Relaxed structures from a DFT study of these cases:
- a 2-atom Ir cluster on Si(100)-(2×1), with one OH and one H on each dimer, and every OH on the same side of the row
- a single Ir adatom on Si(100)-(2×1), with one OH and one H on each dimer, and every OH on the same side of the row
- a 3-atom Ir cluster on Si(100)-(2×1), with one OH and one H on each dimer, and every OH on the same side of the row

They can include metastable forms and reference structures, such as a clean host or a free molecule. Learned potentials proposed many of the starting structures, and made any amorphous part.

A slab (H24IrO4Si56, net moment 1 μB), relaxed in r2SCAN+rVV10 with the first 32 atoms held:
85
Lattice="10.8715 0 0 0 10.8715 0 0 0 29.5" pbc="T T F"
H 0.806 0.806 2.006
H 6.239 0.804 2
H 1.912 1.912 2.006
H 7.35 1.914 2
H 3.524 3.524 2.006
H 8.957 3.522 2
H 4.63 4.63 2.006
H 10.068 4.632 2
H 0.804 6.239 2
H 6.242 6.242 2.006
H 7.348 7.348 2.006
H 1.914 7.35 2
H 3.522 8.957 2
H 8.959 8.959 2.006
H 4.632 10.068 2
H 10.066 10.066 2.006
Si 0 0 2.928
Si 5.436 0 2.928
Si 2.718 2.718 2.928
Si 8.154 2.718 2.928
Si 0 5.436 2.928
Si 5.436 5.436 2.928
Si 2.718 8.154 2.928
Si 8.154 8.154 2.928
Si 4.077 1.359 4.287
Si 9.513 1.359 4.287
Si 1.359 4.077 4.287
Si 6.795 4.077 4.287
Si 4.077 6.795 4.287
Si 9.513 6.795 4.287
Si 1.359 9.513 4.287
Si 6.795 9.513 4.287
Si 8.151 0.02 5.628
Si 5.445 2.698 5.643
Si 8.175 5.416 5.644
Si 0.019 8.134 5.643
Si 5.417 8.156 5.628
Si 2.738 10.863 5.644
Si 10.856 2.744 5.658
Si 2.692 5.451 5.657
Si 6.782 6.784 6.929
Si 9.522 9.526 6.93
Si 1.382 1.383 6.962
Si 6.827 1.377 7.035
Si 4.052 4.052 6.96
Si 4.062 9.481 7.035
Si 9.505 4.081 7.082
Si 1.355 6.804 7.08
Si 0.019 0.016 8.249
Si 5.42 5.413 8.246
Si 8.135 8.172 8.225
Si 2.849 2.587 8.33
Si 5.543 10.767 8.332
Si 8.13 2.737 8.474
Si 10.836 5.474 8.46
Si 2.7 8.178 8.471
Si 9.58 1.318 9.687
Si 4.103 6.709 9.681
Si 9.411 6.901 9.689
Si 6.876 9.433 9.741
Si 4.28 1.162 9.804
Si 6.682 4.137 9.757
Si 1.297 9.622 9.755
Si 0.837 4.609 10.478
Ir 2.598 2.834 10.611
Si 7.639 5.95 10.925
Si 5.89 7.623 10.915
Si 10.36 8.671 10.93
Si 8.669 10.405 10.944
Si 2.464 0.377 11
Si 0.271 2.44 11.041
Si 5.053 2.977 11.01
Si 3.008 5.154 11.082
H 8.013 5.614 12.332
H 10.706 8.284 12.33
H 5.497 2.724 12.408
O 5.277 7.935 12.441
H 2.714 10.807 12.402
O 8.217 10.857 12.475
O 10.648 2.039 12.588
O 3.337 5.533 12.655
H 3.861 6.335 12.797
H 8.816 0.632 12.87
H 5.821 8.454 13.041
H 0.313 2.401 13.301

A slab (H24IrO4Si56, net moment 1 μB), relaxed in r2SCAN+rVV10 with the first 32 atoms held:
85
Lattice="10.8715 0 0 0 10.8715 0 0 0 29.5" pbc="T T F"
H 0.806 0.806 2.006
H 6.239 0.804 2
H 1.912 1.912 2.006
H 7.35 1.914 2
H 3.524 3.524 2.006
H 8.957 3.522 2
H 4.63 4.63 2.006
H 10.068 4.632 2
H 0.804 6.239 2
H 6.242 6.242 2.006
H 7.348 7.348 2.006
H 1.914 7.35 2
H 3.522 8.957 2
H 8.959 8.959 2.006
H 4.632 10.068 2
H 10.066 10.066 2.006
Si 0 0 2.928
Si 5.436 0 2.928
Si 2.718 2.718 2.928
Si 8.154 2.718 2.928
Si 0 5.436 2.928
Si 5.436 5.436 2.928
Si 2.718 8.154 2.928
Si 8.154 8.154 2.928
Si 4.077 1.359 4.287
Si 9.513 1.359 4.287
Si 1.359 4.077 4.287
Si 6.795 4.077 4.287
Si 4.077 6.795 4.287
Si 9.513 6.795 4.287
Si 1.359 9.513 4.287
Si 6.795 9.513 4.287
Si 2.726 0.002 5.629
Si 8.131 0.014 5.647
Si 5.457 2.693 5.65
Si 10.859 2.736 5.648
Si 8.198 5.403 5.634
Si 2.697 5.458 5.647
Si 0.004 8.14 5.642
Si 5.419 8.164 5.651
Si 1.361 1.367 6.949
Si 4.082 4.082 6.929
Si 6.813 6.761 6.91
Si 9.496 9.506 6.949
Si 4.057 9.54 7.043
Si 6.783 1.334 7.087
Si 9.539 4.08 7.087
Si 1.327 6.786 7.063
Si 5.469 5.41 8.227
Si 8.149 8.099 8.25
Si 10.845 0.018 8.262
Si 2.75 2.722 8.261
Si 8.193 2.676 8.449
Si 2.59 8.267 8.403
Si 0.019 5.434 8.513
Si 5.424 10.834 8.493
Si 4.359 7.181 9.354
Si 4.021 1.421 9.744
Si 6.821 9.34 9.723
Si 9.574 1.289 9.775
Si 1.484 4.011 9.751
Si 6.826 4.02 9.791
Si 9.416 6.825 9.76
Si 1.232 9.618 9.763
Ir 5.239 5.567 10.691
Si 8.592 10.336 10.929
Si 2.21 0.519 10.959
Si 0.509 2.241 10.97
Si 10.324 8.646 10.961
Si 5.055 3.041 11.103
Si 7.761 5.82 11.115
Si 3.187 4.717 11.24
Si 6.086 7.683 11.27
H 2.586 0.137 12.354
H 5.479 2.515 12.43
H 8.282 5.416 12.448
H 10.699 8.293 12.364
O 7.96 10.658 12.446
O 0.06 2.698 12.501
O 2.378 4.875 12.687
O 5.801 8.398 12.723
H 0.627 3.38 12.886
H 6.294 9.219 12.867
H 8.485 0.337 13.034
H 2.909 5.233 13.406

A slab (H24IrO4Si56), relaxed in PBEsol with the first 32 atoms held:
85
Lattice="10.8715 0 0 0 10.8715 0 0 0 29.5" pbc="T T F"
H 0.806 0.806 2.006
H 6.239 0.804 2
H 1.912 1.912 2.006
H 7.35 1.914 2
H 3.524 3.524 2.006
H 8.957 3.522 2
H 4.63 4.63 2.006
H 10.068 4.632 2
H 0.804 6.239 2
H 6.242 6.242 2.006
H 7.348 7.348 2.006
H 1.914 7.35 2
H 3.522 8.957 2
H 8.959 8.959 2.006
H 4.632 10.068 2
H 10.066 10.066 2.006
Si 0 0 2.928
Si 5.436 0 2.928
Si 2.718 2.718 2.928
Si 8.154 2.718 2.928
Si 0 5.436 2.928
Si 5.436 5.436 2.928
Si 2.718 8.154 2.928
Si 8.154 8.154 2.928
Si 4.077 1.359 4.287
Si 9.513 1.359 4.287
Si 1.359 4.077 4.287
Si 6.795 4.077 4.287
Si 4.077 6.795 4.287
Si 9.513 6.795 4.287
Si 1.359 9.513 4.287
Si 6.795 9.513 4.287
Si 2.721 0.003 5.624
Si 8.131 0.015 5.644
Si 5.459 2.696 5.648
Si 10.858 2.737 5.644
Si 8.199 5.398 5.625
Si 2.696 5.461 5.641
Si 0.009 8.14 5.646
Si 5.416 8.165 5.651
Si 1.353 1.363 6.944
Si 4.08 4.087 6.919
Si 6.804 6.745 6.896
Si 9.494 9.508 6.95
Si 4.046 9.539 7.034
Si 6.783 1.332 7.08
Si 9.538 4.081 7.077
Si 1.342 6.791 7.063
Si 2.752 2.715 8.239
Si 5.476 5.397 8.23
Si 8.147 8.078 8.228
Si 10.835 0.024 8.271
Si 8.199 2.669 8.439
Si 2.611 8.261 8.421
Si 0.021 5.435 8.492
Si 5.409 10.839 8.473
Si 4.496 7.29 9.332
Si 4.017 1.425 9.73
Si 1.482 4.011 9.708
Si 9.415 6.811 9.738
Si 6.755 9.28 9.669
Si 9.559 1.289 9.795
Si 6.817 3.993 9.782
Si 1.229 9.618 9.757
Ir 5.251 5.57 10.674
Si 2.204 0.526 10.942
Si 10.302 8.644 10.929
Si 8.546 10.297 10.876
Si 0.523 2.249 10.963
Si 5.034 3.053 11.095
Si 7.766 5.795 11.084
Si 3.18 4.729 11.19
Si 6.131 7.656 11.312
H 2.585 0.145 12.348
H 5.445 2.516 12.435
H 8.286 5.397 12.433
H 10.654 8.3 12.353
O 7.88 10.563 12.407
O 0.149 2.767 12.501
O 2.343 4.875 12.639
H 0.758 3.474 12.806
O 5.931 8.42 12.758
H 6.495 9.227 12.834
H 8.422 0.183 13.047
H 2.883 5.21 13.378

A slab (H24IrO4Si56, net moment 1 μB), relaxed in rev-vdW-DF2 with the first 32 atoms held:
85
Lattice="10.8715 0 0 0 10.8715 0 0 0 29.5" pbc="T T F"
H 0.806 0.806 2.006
H 6.239 0.804 2
H 1.912 1.912 2.006
H 7.35 1.914 2
H 3.524 3.524 2.006
H 8.957 3.522 2
H 4.63 4.63 2.006
H 10.068 4.632 2
H 0.804 6.239 2
H 6.242 6.242 2.006
H 7.348 7.348 2.006
H 1.914 7.35 2
H 3.522 8.957 2
H 8.959 8.959 2.006
H 4.632 10.068 2
H 10.066 10.066 2.006
Si 0 0 2.928
Si 5.436 0 2.928
Si 2.718 2.718 2.928
Si 8.154 2.718 2.928
Si 0 5.436 2.928
Si 5.436 5.436 2.928
Si 2.718 8.154 2.928
Si 8.154 8.154 2.928
Si 4.077 1.359 4.287
Si 9.513 1.359 4.287
Si 1.359 4.077 4.287
Si 6.795 4.077 4.287
Si 4.077 6.795 4.287
Si 9.513 6.795 4.287
Si 1.359 9.513 4.287
Si 6.795 9.513 4.287
Si 2.725 0.004 5.637
Si 8.197 5.404 5.641
Si 8.131 0.013 5.658
Si 5.456 2.694 5.66
Si 10.86 2.736 5.658
Si 2.699 5.457 5.656
Si 0.003 8.141 5.654
Si 5.419 8.163 5.664
Si 6.811 6.754 6.932
Si 1.36 1.366 6.97
Si 4.08 4.081 6.951
Si 9.492 9.503 6.973
Si 6.78 1.332 7.103
Si 9.539 4.082 7.1
Si 1.329 6.784 7.079
Si 4.052 9.542 7.058
Si 10.845 0.014 8.291
Si 2.748 2.721 8.291
Si 5.481 5.393 8.263
Si 8.144 8.093 8.283
Si 2.591 8.265 8.43
Si 8.193 2.676 8.466
Si 0.018 5.434 8.535
Si 5.42 10.833 8.519
Si 4.427 7.235 9.357
Si 9.569 1.291 9.805
Si 4.02 1.418 9.782
Si 1.477 4.013 9.785
Si 6.832 4.007 9.845
Si 9.421 6.823 9.797
Si 6.801 9.327 9.763
Si 1.233 9.615 9.802
Ir 5.237 5.586 10.742
Si 2.209 0.517 11.008
Si 0.501 2.242 11.013
Si 10.323 8.644 11.008
Si 8.584 10.34 10.964
Si 5.053 3.037 11.153
Si 7.782 5.805 11.164
Si 3.174 4.737 11.28
Si 6.109 7.688 11.362
H 2.591 0.129 12.41
H 10.702 8.288 12.42
H 5.472 2.507 12.491
H 8.309 5.393 12.504
O 7.939 10.673 12.492
O 0.032 2.706 12.552
O 2.339 4.878 12.735
O 5.832 8.421 12.823
H 0.608 3.395 12.94
H 6.343 9.247 12.957
H 8.466 0.368 13.082
H 2.865 5.242 13.469

A slab (H24Ir2O4Si56), relaxed in r2SCAN+rVV10 with the first 32 atoms held:
86
Lattice="10.8715 0 0 0 10.8715 0 0 0 29.5" pbc="T T F"
H 0.806 0.806 2.006
H 6.239 0.804 2
H 1.912 1.912 2.006
H 7.35 1.914 2
H 3.524 3.524 2.006
H 8.957 3.522 2
H 4.63 4.63 2.006
H 10.068 4.632 2
H 0.804 6.239 2
H 6.242 6.242 2.006
H 7.348 7.348 2.006
H 1.914 7.35 2
H 3.522 8.957 2
H 8.959 8.959 2.006
H 4.632 10.068 2
H 10.066 10.066 2.006
Si 0 0 2.928
Si 5.436 0 2.928
Si 2.718 2.718 2.928
Si 8.154 2.718 2.928
Si 0 5.436 2.928
Si 5.436 5.436 2.928
Si 2.718 8.154 2.928
Si 8.154 8.154 2.928
Si 4.077 1.359 4.287
Si 9.513 1.359 4.287
Si 1.359 4.077 4.287
Si 6.795 4.077 4.287
Si 4.077 6.795 4.287
Si 9.513 6.795 4.287
Si 1.359 9.513 4.287
Si 6.795 9.513 4.287
Si 2.682 0.006 5.625
Si 5.428 2.756 5.627
Si 8.176 5.406 5.63
Si 0.031 8.13 5.627
Si 8.125 0.027 5.659
Si 10.866 2.715 5.662
Si 2.721 5.442 5.663
Si 5.41 8.181 5.659
Si 6.821 6.786 6.935
Si 9.522 9.483 6.93
Si 1.357 1.344 7.017
Si 6.805 1.481 7.019
Si 4.091 4.081 7.022
Si 1.381 6.802 7.05
Si 3.956 9.499 7.019
Si 9.507 4.055 7.052
Si 5.354 0.079 8.207
Si 8.472 7.836 8.242
Si 5.435 5.525 8.32
Si 10.787 10.867 8.309
Si 2.86 2.574 8.376
Si 0.155 5.284 8.362
Si 8.081 2.838 8.514
Si 2.594 8.228 8.515
Si 6.908 9.416 8.848
Si 9.432 1.323 9.716
Si 1.506 3.93 9.741
Si 4.09 6.87 9.731
Si 9.751 6.563 9.816
Si 6.726 4.323 9.861
Si 1.111 9.586 9.862
Si 4.031 1.4 10.161
Ir 5.727 10.588 10.514
Ir 7.788 8.513 10.728
Si 0.353 2.246 10.966
Si 3.18 5.063 10.99
Si 2.031 0.512 11.118
Si 4.932 3.398 11.115
Si 7.903 6.017 11.09
Si 5.532 8.189 11.105
Si 10.287 8.414 11.094
Si 8.14 10.762 11.145
O 10.563 2.688 12.434
H 8.281 5.441 12.416
H 10.861 8.04 12.42
H 2.251 0.129 12.545
H 5.319 3.17 12.54
O 2.616 5.536 12.476
O 4.832 7.978 12.602
O 8.246 0.531 12.657
H 8.779 1.333 12.759
H 3.097 6.279 12.862
H 0.165 3.335 12.964
H 5.374 8.286 13.338

A slab (H24Ir2O4Si56), relaxed in r2SCAN+rVV10 with the first 32 atoms held:
86
Lattice="10.8715 0 0 0 10.8715 0 0 0 29.5" pbc="T T F"
H 0.806 0.806 2.006
H 6.239 0.804 2
H 1.912 1.912 2.006
H 7.35 1.914 2
H 3.524 3.524 2.006
H 8.957 3.522 2
H 4.63 4.63 2.006
H 10.068 4.632 2
H 0.804 6.239 2
H 6.242 6.242 2.006
H 7.348 7.348 2.006
H 1.914 7.35 2
H 3.522 8.957 2
H 8.959 8.959 2.006
H 4.632 10.068 2
H 10.066 10.066 2.006
Si 0 0 2.928
Si 5.436 0 2.928
Si 2.718 2.718 2.928
Si 8.154 2.718 2.928
Si 0 5.436 2.928
Si 5.436 5.436 2.928
Si 2.718 8.154 2.928
Si 8.154 8.154 2.928
Si 4.077 1.359 4.287
Si 9.513 1.359 4.287
Si 1.359 4.077 4.287
Si 6.795 4.077 4.287
Si 4.077 6.795 4.287
Si 9.513 6.795 4.287
Si 1.359 9.513 4.287
Si 6.795 9.513 4.287
Si 2.68 0.011 5.626
Si 5.426 2.756 5.627
Si 8.18 5.406 5.629
Si 0.03 8.129 5.629
Si 8.126 0.026 5.658
Si 10.867 2.717 5.663
Si 2.72 5.442 5.663
Si 5.41 8.182 5.658
Si 6.825 6.787 6.931
Si 9.524 9.486 6.93
Si 1.359 1.351 7.022
Si 6.807 1.483 7.015
Si 4.088 4.081 7.023
Si 3.955 9.502 7.015
Si 9.513 4.06 7.054
Si 1.379 6.798 7.053
Si 5.353 0.085 8.204
Si 8.477 7.835 8.242
Si 5.443 5.523 8.309
Si 10.789 10.869 8.308
Si 2.851 2.589 8.391
Si 0.158 5.281 8.379
Si 8.082 2.843 8.508
Si 2.596 8.228 8.508
Si 6.901 9.404 8.841
Si 9.445 1.343 9.709
Si 4.099 6.869 9.71
Si 1.505 3.938 9.783
Si 9.747 6.564 9.83
Si 6.726 4.323 9.857
Si 1.118 9.587 9.856
Si 4.039 1.401 10.159
Ir 5.736 10.585 10.511
Ir 7.794 8.515 10.73
Si 0.358 2.247 11.004
Si 3.197 5.083 11.006
Si 2.04 0.506 11.116
Si 4.936 3.4 11.116
Si 7.898 6.012 11.096
Si 5.537 8.18 11.093
Si 10.3 8.414 11.093
Si 8.145 10.77 11.096
H 8.266 5.436 12.423
H 0.001 8.05 12.423
H 2.268 0.106 12.538
O 10.685 2.737 12.483
H 5.336 3.172 12.537
O 2.715 5.629 12.487
O 8.388 0.609 12.587
O 4.825 7.954 12.586
H 9.933 2.221 12.804
H 3.226 6.387 12.802
H 8.145 0.062 13.342
H 5.367 8.229 13.334

A slab (H24Ir2O4Si56), relaxed in PBEsol with the first 32 atoms held:
86
Lattice="10.8715 0 0 0 10.8715 0 0 0 29.5" pbc="T T F"
H 0.806 0.806 2.006
H 6.239 0.804 2
H 1.912 1.912 2.006
H 7.35 1.914 2
H 3.524 3.524 2.006
H 8.957 3.522 2
H 4.63 4.63 2.006
H 10.068 4.632 2
H 0.804 6.239 2
H 6.242 6.242 2.006
H 7.348 7.348 2.006
H 1.914 7.35 2
H 3.522 8.957 2
H 8.959 8.959 2.006
H 4.632 10.068 2
H 10.066 10.066 2.006
Si 0 0 2.928
Si 5.436 0 2.928
Si 2.718 2.718 2.928
Si 8.154 2.718 2.928
Si 0 5.436 2.928
Si 5.436 5.436 2.928
Si 2.718 8.154 2.928
Si 8.154 8.154 2.928
Si 4.077 1.359 4.287
Si 9.513 1.359 4.287
Si 1.359 4.077 4.287
Si 6.795 4.077 4.287
Si 4.077 6.795 4.287
Si 9.513 6.795 4.287
Si 1.359 9.513 4.287
Si 6.795 9.513 4.287
Si 2.68 0.011 5.618
Si 5.421 2.76 5.619
Si 8.175 5.412 5.628
Si 0.024 8.131 5.624
Si 8.119 0.028 5.658
Si 10.866 2.72 5.659
Si 2.716 5.442 5.66
Si 5.408 8.187 5.657
Si 6.826 6.8 6.932
Si 9.503 9.473 6.928
Si 1.362 1.35 7.009
Si 6.806 1.49 7.005
Si 4.081 4.075 7.017
Si 9.507 4.062 7.046
Si 1.373 6.801 7.044
Si 3.947 9.494 7.005
Si 5.311 0.12 8.18
Si 8.522 7.78 8.246
Si 5.441 5.515 8.293
Si 10.796 10.857 8.277
Si 2.876 2.552 8.386
Si 0.17 5.269 8.365
Si 8.082 2.841 8.496
Si 2.59 8.225 8.499
Si 6.918 9.415 8.72
Si 9.437 1.31 9.666
Si 4.092 6.856 9.688
Si 1.516 3.913 9.752
Si 6.733 4.322 9.836
Si 1.106 9.576 9.836
Si 9.784 6.529 9.866
Si 4.062 1.363 10.161
Ir 5.767 10.551 10.451
Ir 7.807 8.487 10.624
Si 0.352 2.206 10.935
Si 3.21 5.053 10.97
Si 5.553 8.163 11.038
Si 2.04 0.495 11.082
Si 4.945 3.383 11.078
Si 7.873 6.03 11.072
Si 10.267 8.445 11.076
Si 8.167 10.736 11.085
O 10.505 2.575 12.411
H 8.195 5.462 12.428
H 10.832 8.126 12.433
H 2.244 0.104 12.523
H 5.338 3.17 12.516
O 2.714 5.572 12.472
O 8.321 0.49 12.606
O 4.879 7.92 12.555
H 8.909 1.275 12.686
H 3.254 6.32 12.801
H 0.094 3.19 13.006
H 5.451 8.21 13.289

A slab (H24Ir2O4Si56), relaxed in rev-vdW-DF2 with the first 32 atoms held:
86
Lattice="10.8715 0 0 0 10.8715 0 0 0 29.5" pbc="T T F"
H 0.806 0.806 2.006
H 6.239 0.804 2
H 1.912 1.912 2.006
H 7.35 1.914 2
H 3.524 3.524 2.006
H 8.957 3.522 2
H 4.63 4.63 2.006
H 10.068 4.632 2
H 0.804 6.239 2
H 6.242 6.242 2.006
H 7.348 7.348 2.006
H 1.914 7.35 2
H 3.522 8.957 2
H 8.959 8.959 2.006
H 4.632 10.068 2
H 10.066 10.066 2.006
Si 0 0 2.928
Si 5.436 0 2.928
Si 2.718 2.718 2.928
Si 8.154 2.718 2.928
Si 0 5.436 2.928
Si 5.436 5.436 2.928
Si 2.718 8.154 2.928
Si 8.154 8.154 2.928
Si 4.077 1.359 4.287
Si 9.513 1.359 4.287
Si 1.359 4.077 4.287
Si 6.795 4.077 4.287
Si 4.077 6.795 4.287
Si 9.513 6.795 4.287
Si 1.359 9.513 4.287
Si 6.795 9.513 4.287
Si 2.68 0.008 5.637
Si 5.426 2.759 5.638
Si 8.175 5.408 5.641
Si 0.029 8.132 5.637
Si 8.124 0.026 5.671
Si 10.867 2.713 5.671
Si 2.724 5.441 5.671
Si 5.411 8.182 5.67
Si 1.355 1.344 7.042
Si 6.807 1.485 7.036
Si 4.091 4.083 7.046
Si 6.821 6.789 6.958
Si 3.952 9.497 7.036
Si 9.521 9.484 6.953
Si 9.505 4.051 7.066
Si 1.384 6.804 7.063
Si 5.362 0.072 8.229
Si 8.498 7.812 8.272
Si 10.78 10.87 8.345
Si 2.869 2.565 8.409
Si 0.172 5.267 8.371
Si 5.432 5.532 8.354
Si 8.073 2.846 8.543
Si 2.585 8.236 8.543
Si 6.932 9.397 8.892
Si 9.417 1.329 9.757
Si 1.51 3.925 9.776
Si 9.779 6.535 9.842
Si 4.08 6.882 9.767
Si 6.723 4.331 9.904
Si 1.102 9.588 9.906
Si 4.022 1.41 10.222
Ir 5.717 10.609 10.553
Ir 7.764 8.535 10.829
Si 0.34 2.254 11.01
Si 3.171 5.076 11.035
Si 7.915 6.026 11.132
Si 10.278 8.401 11.137
Si 2.02 0.515 11.177
Si 4.929 3.411 11.174
Si 5.492 8.21 11.171
Si 8.118 10.804 11.224
O 10.527 2.704 12.484
H 8.312 5.417 12.45
O 2.586 5.562 12.525
H 0.014 8.005 12.455
H 2.236 0.123 12.613
H 5.328 3.187 12.606
O 8.246 0.588 12.742
O 4.759 7.991 12.668
H 8.815 1.381 12.837
H 3.078 6.312 12.913
H 0.13 3.355 13.028
H 5.283 8.32 13.421

A slab (H24Ir3O4Si56, net moment 1 μB), relaxed in r2SCAN+rVV10 with the first 32 atoms held:
87
Lattice="10.8715 0 0 0 10.8715 0 0 0 29.5" pbc="T T F"
H 0.806 0.806 2.006
H 6.239 0.804 2
H 1.912 1.912 2.006
H 7.35 1.914 2
H 3.524 3.524 2.006
H 8.957 3.522 2
H 4.63 4.63 2.006
H 10.068 4.632 2
H 0.804 6.239 2
H 6.242 6.242 2.006
H 7.348 7.348 2.006
H 1.914 7.35 2
H 3.522 8.957 2
H 8.959 8.959 2.006
H 4.632 10.068 2
H 10.066 10.066 2.006
Si 0 0 2.928
Si 5.436 0 2.928
Si 2.718 2.718 2.928
Si 8.154 2.718 2.928
Si 0 5.436 2.928
Si 5.436 5.436 2.928
Si 2.718 8.154 2.928
Si 8.154 8.154 2.928
Si 4.077 1.359 4.287
Si 9.513 1.359 4.287
Si 1.359 4.077 4.287
Si 6.795 4.077 4.287
Si 4.077 6.795 4.287
Si 9.513 6.795 4.287
Si 1.359 9.513 4.287
Si 6.795 9.513 4.287
Si 8.125 0.03 5.648
Si 10.847 2.731 5.635
Si 2.73 5.444 5.638
Si 0.003 8.143 5.62
Si 2.752 10.839 5.649
Si 5.454 2.708 5.65
Si 8.16 5.427 5.655
Si 5.415 8.171 5.654
Si 1.363 1.35 6.907
Si 9.515 9.526 6.916
Si 4.115 4.097 6.974
Si 1.352 6.787 6.994
Si 6.793 6.817 6.968
Si 6.789 1.378 7.087
Si 9.489 4.055 7.055
Si 4.091 9.5 7.106
Si 10.85 0.029 8.238
Si 2.731 2.692 8.225
Si 8.162 8.187 8.273
Si 0.055 5.381 8.364
Si 5.469 5.47 8.35
Si 2.634 8.145 8.424
Si 5.456 0.017 8.51
Si 8.152 2.721 8.507
Si 9.508 6.762 9.587
Si 3.981 1.408 9.739
Si 1.345 3.9 9.669
Si 3.895 6.612 9.677
Si 1.273 9.594 9.71
Si 9.466 1.189 9.751
Si 6.725 4.11 9.839
Si 7.049 9.636 9.771
Si 10.271 8.724 10.831
Si 0.404 2.15 10.948
Si 2.175 0.501 10.95
Si 4.874 3.186 10.986
Si 3.08 4.793 10.963
Si 7.835 5.841 10.983
Ir 8.713 10.358 11.207
Si 5.014 7.743 11.344
Ir 7.176 8 11.417
Ir 9.694 6.86 12.145
H 2.549 0.128 12.347
H 0.407 6.554 12.29
H 5.194 2.812 12.395
O 3.876 8.263 12.403
O 10.845 2.645 12.468
O 2.71 5.142 12.539
H 2.034 5.822 12.673
H 0.469 3.385 12.837
Si 8.687 8.767 13.007
H 4.196 8.767 13.159
H 9.819 6.501 13.706
O 8.641 9.148 14.592
H 9.016 8.507 15.203

A slab (H24Ir3O4Si56, net moment 1 μB), relaxed in PBEsol with the first 32 atoms held:
87
Lattice="10.8715 0 0 0 10.8715 0 0 0 29.5" pbc="T T F"
H 0.806 0.806 2.006
H 6.239 0.804 2
H 1.912 1.912 2.006
H 7.35 1.914 2
H 3.524 3.524 2.006
H 8.957 3.522 2
H 4.63 4.63 2.006
H 10.068 4.632 2
H 0.804 6.239 2
H 6.242 6.242 2.006
H 7.348 7.348 2.006
H 1.914 7.35 2
H 3.522 8.957 2
H 8.959 8.959 2.006
H 4.632 10.068 2
H 10.066 10.066 2.006
Si 0 0 2.928
Si 5.436 0 2.928
Si 2.718 2.718 2.928
Si 8.154 2.718 2.928
Si 0 5.436 2.928
Si 5.436 5.436 2.928
Si 2.718 8.154 2.928
Si 8.154 8.154 2.928
Si 4.077 1.359 4.287
Si 9.513 1.359 4.287
Si 1.359 4.077 4.287
Si 6.795 4.077 4.287
Si 4.077 6.795 4.287
Si 9.513 6.795 4.287
Si 1.359 9.513 4.287
Si 6.795 9.513 4.287
Si 8.126 0.028 5.646
Si 5.453 2.712 5.642
Si 10.844 2.732 5.63
Si 2.733 5.442 5.632
Si 0.004 8.143 5.619
Si 2.753 10.836 5.644
Si 8.156 5.431 5.655
Si 5.419 8.169 5.652
Si 1.361 1.348 6.896
Si 9.513 9.521 6.919
Si 4.122 4.103 6.97
Si 9.485 4.055 7.047
Si 1.362 6.787 6.981
Si 6.798 6.825 6.977
Si 6.792 1.388 7.068
Si 4.096 9.5 7.096
Si 10.847 0.033 8.23
Si 2.734 2.69 8.205
Si 0.066 5.375 8.339
Si 8.166 8.188 8.3
Si 5.471 5.473 8.352
Si 2.645 8.143 8.411
Si 5.451 0.037 8.479
Si 8.15 2.719 8.5
Si 1.331 3.879 9.64
Si 9.524 6.737 9.584
Si 9.447 1.173 9.743
Si 3.973 1.407 9.72
Si 3.885 6.602 9.677
Si 1.277 9.588 9.683
Si 7.073 9.718 9.736
Si 6.712 4.095 9.827
Si 10.298 8.702 10.823
Si 2.171 0.491 10.924
Si 0.398 2.124 10.932
Si 3.054 4.776 10.947
Si 4.855 3.184 10.972
Si 7.856 5.798 10.966
Ir 8.748 10.337 11.206
Si 5.076 7.713 11.323
Ir 7.239 7.999 11.291
Ir 9.697 6.832 12.132
H 2.554 0.108 12.328
H 5.178 2.801 12.39
H 0.405 6.562 12.425
O 0.001 2.634 12.463
O 2.634 5.12 12.52
O 4.003 8.202 12.47
H 1.894 5.763 12.612
H 0.52 3.384 12.805
Si 8.653 8.722 12.985
H 4.4 8.669 13.228
H 9.7 6.415 13.691
O 8.488 9.046 14.584
H 8.811 8.354 15.187

A slab (H24Ir3O4Si56, net moment 1 μB), relaxed in rev-vdW-DF2 with the first 32 atoms held:
87
Lattice="10.8715 0 0 0 10.8715 0 0 0 29.5" pbc="T T F"
H 0.806 0.806 2.006
H 6.239 0.804 2
H 1.912 1.912 2.006
H 7.35 1.914 2
H 3.524 3.524 2.006
H 8.957 3.522 2
H 4.63 4.63 2.006
H 10.068 4.632 2
H 0.804 6.239 2
H 6.242 6.242 2.006
H 7.348 7.348 2.006
H 1.914 7.35 2
H 3.522 8.957 2
H 8.959 8.959 2.006
H 4.632 10.068 2
H 10.066 10.066 2.006
Si 0 0 2.928
Si 5.436 0 2.928
Si 2.718 2.718 2.928
Si 8.154 2.718 2.928
Si 0 5.436 2.928
Si 5.436 5.436 2.928
Si 2.718 8.154 2.928
Si 8.154 8.154 2.928
Si 4.077 1.359 4.287
Si 9.513 1.359 4.287
Si 1.359 4.077 4.287
Si 6.795 4.077 4.287
Si 4.077 6.795 4.287
Si 9.513 6.795 4.287
Si 1.359 9.513 4.287
Si 6.795 9.513 4.287
Si 10.847 2.732 5.644
Si 2.731 5.443 5.649
Si 0.001 8.144 5.63
Si 8.125 0.03 5.659
Si 5.454 2.709 5.662
Si 8.159 5.428 5.666
Si 5.417 8.169 5.663
Si 2.751 10.84 5.658
Si 1.363 1.351 6.925
Si 9.513 9.525 6.938
Si 4.118 4.1 6.997
Si 1.348 6.785 7.007
Si 6.795 6.82 6.991
Si 6.788 1.377 7.105
Si 9.489 4.056 7.073
Si 4.093 9.499 7.12
Si 10.848 0.034 8.265
Si 2.733 2.69 8.252
Si 8.162 8.19 8.311
Si 0.054 5.383 8.393
Si 5.474 5.473 8.384
Si 2.632 8.144 8.44
Si 5.455 0.011 8.537
Si 8.152 2.72 8.533
Si 9.504 6.758 9.632
Si 1.34 3.897 9.703
Si 3.884 6.611 9.708
Si 1.283 9.599 9.735
Si 9.46 1.186 9.791
Si 3.982 1.404 9.774
Si 7.045 9.634 9.821
Si 6.729 4.107 9.878
Si 10.287 8.726 10.868
Si 2.176 0.501 10.999
Si 0.395 2.148 10.993
Si 4.88 3.177 11.033
Si 3.079 4.783 11.006
Si 7.837 5.832 11.049
Ir 8.717 10.358 11.263
Si 4.985 7.75 11.391
Ir 7.163 8.001 11.491
Ir 9.7 6.87 12.213
H 2.554 0.117 12.402
H 5.204 2.796 12.449
H 0.429 6.582 12.375
O 3.828 8.277 12.448
O 10.822 2.65 12.522
O 2.7 5.133 12.594
H 2.003 5.809 12.725
H 0.458 3.39 12.901
Si 8.683 8.785 13.094
H 4.148 8.777 13.22
H 9.818 6.482 13.781
O 8.632 9.164 14.694
H 8.988 8.508 15.317
